Relaxed structures: P4/nmm LaOF(100) on F-43m GaAs(110)

1 cell of LaOF(100) on 1 of GaAs(110), with [010] along [1-10]; the film is strained by −1.6% and −2.5% in the plane and +2.1% along its normal. The learned potential PET-MAD placed the film on the substrate, for up to three pairs of terminations. DFT then relaxed up to 6 Å on each side of the interface, with the rest of the substrate held and the rest of the film rigid, and the same atoms of each slab alone.

The interface (12 As, 9 F, 12 Ga, 9 La and 9 O atoms), relaxed in r2SCAN+rVV10:
51
Lattice="3.9949 0 0 0 5.6497 0 0 0 56" pbc="T T F"
As 3.987 1.229 7.616
Ga 1.99 2.421 8.285
Ga 3.994 0.015 9.769
As 1.995 4.246 9.869
As 3.994 1.387 11.835
Ga 1.997 2.811 11.867
Ga 0 0 13.848
As 1.998 4.237 13.848
As 0 1.412 15.846
Ga 1.998 2.825 15.846
Ga 0 0 17.843
As 1.998 4.237 17.843
As 0 1.412 19.841
Ga 1.998 2.825 19.841
Ga 0 0 21.838
As 1.998 4.237 21.838
As 0 1.412 23.836
Ga 1.998 2.825 23.836
As 1.998 4.248 25.809
Ga 0 0.011 25.856
Ga 1.998 2.836 27.784
As 0.001 1.418 27.879
As 1.999 4.142 29.818
Ga 0.001 5.454 29.768
O 0.001 0.549 31.557
La 1.999 1.831 31.848
F 0.001 3.121 32.355
O 1.999 0.628 33.829
La 0.002 4.989 33.862
F 1.999 3.447 34.017
O 0.002 0.553 35.933
La 1.999 1.819 35.955
F 0.002 3.418 35.969
O 2 0.595 38.018
F 1.999 3.391 38.02
La 0.001 5.001 38.018
O 0.001 0.548 40.091
La 1.999 1.792 40.091
F 0.002 3.402 40.09
O 2 0.595 42.161
F 1.999 3.391 42.163
La 0.001 5.001 42.161
O 0 0.548 44.239
La 1.998 1.803 44.209
F 0.003 3.41 44.238
O 1.998 0.645 46.322
F 2 3.406 46.298
La 0.001 5.018 46.371
La 2 1.833 48.281
F 0.005 3.405 48.271
O 0.001 0.662 48.365

The strained slab of P4/nmm LaOF(100) alone (9 F, 9 La and 9 O atoms), relaxed in r2SCAN+rVV10:
27
Lattice="3.9949 0 0 0 5.6497 0 0 0 30.24" pbc="T T F"
O 0.003 0.678 6.868
F 0.003 3.401 6.919
La 2 1.831 6.975
La 0.003 5.007 8.835
O 2 0.63 8.9
F 2 3.402 8.924
O 0.003 0.547 10.973
La 2 1.806 11.001
F 0.002 3.404 10.973
O 2.001 0.584 13.045
F 2 3.38 13.046
La 0.002 4.99 13.045
O 0.002 0.537 15.117
La 2 1.782 15.118
F 0.003 3.391 15.117
O 2.001 0.584 17.188
F 2 3.38 17.189
La 0.002 4.99 17.187
La 1.999 1.792 19.236
O 0.001 0.537 19.266
F 0.003 3.399 19.264
O 1.999 0.634 21.349
F 2.001 3.395 21.324
La 0.001 5.007 21.397
La 2.001 1.822 23.308
F 0.005 3.394 23.297
O 0.002 0.651 23.392
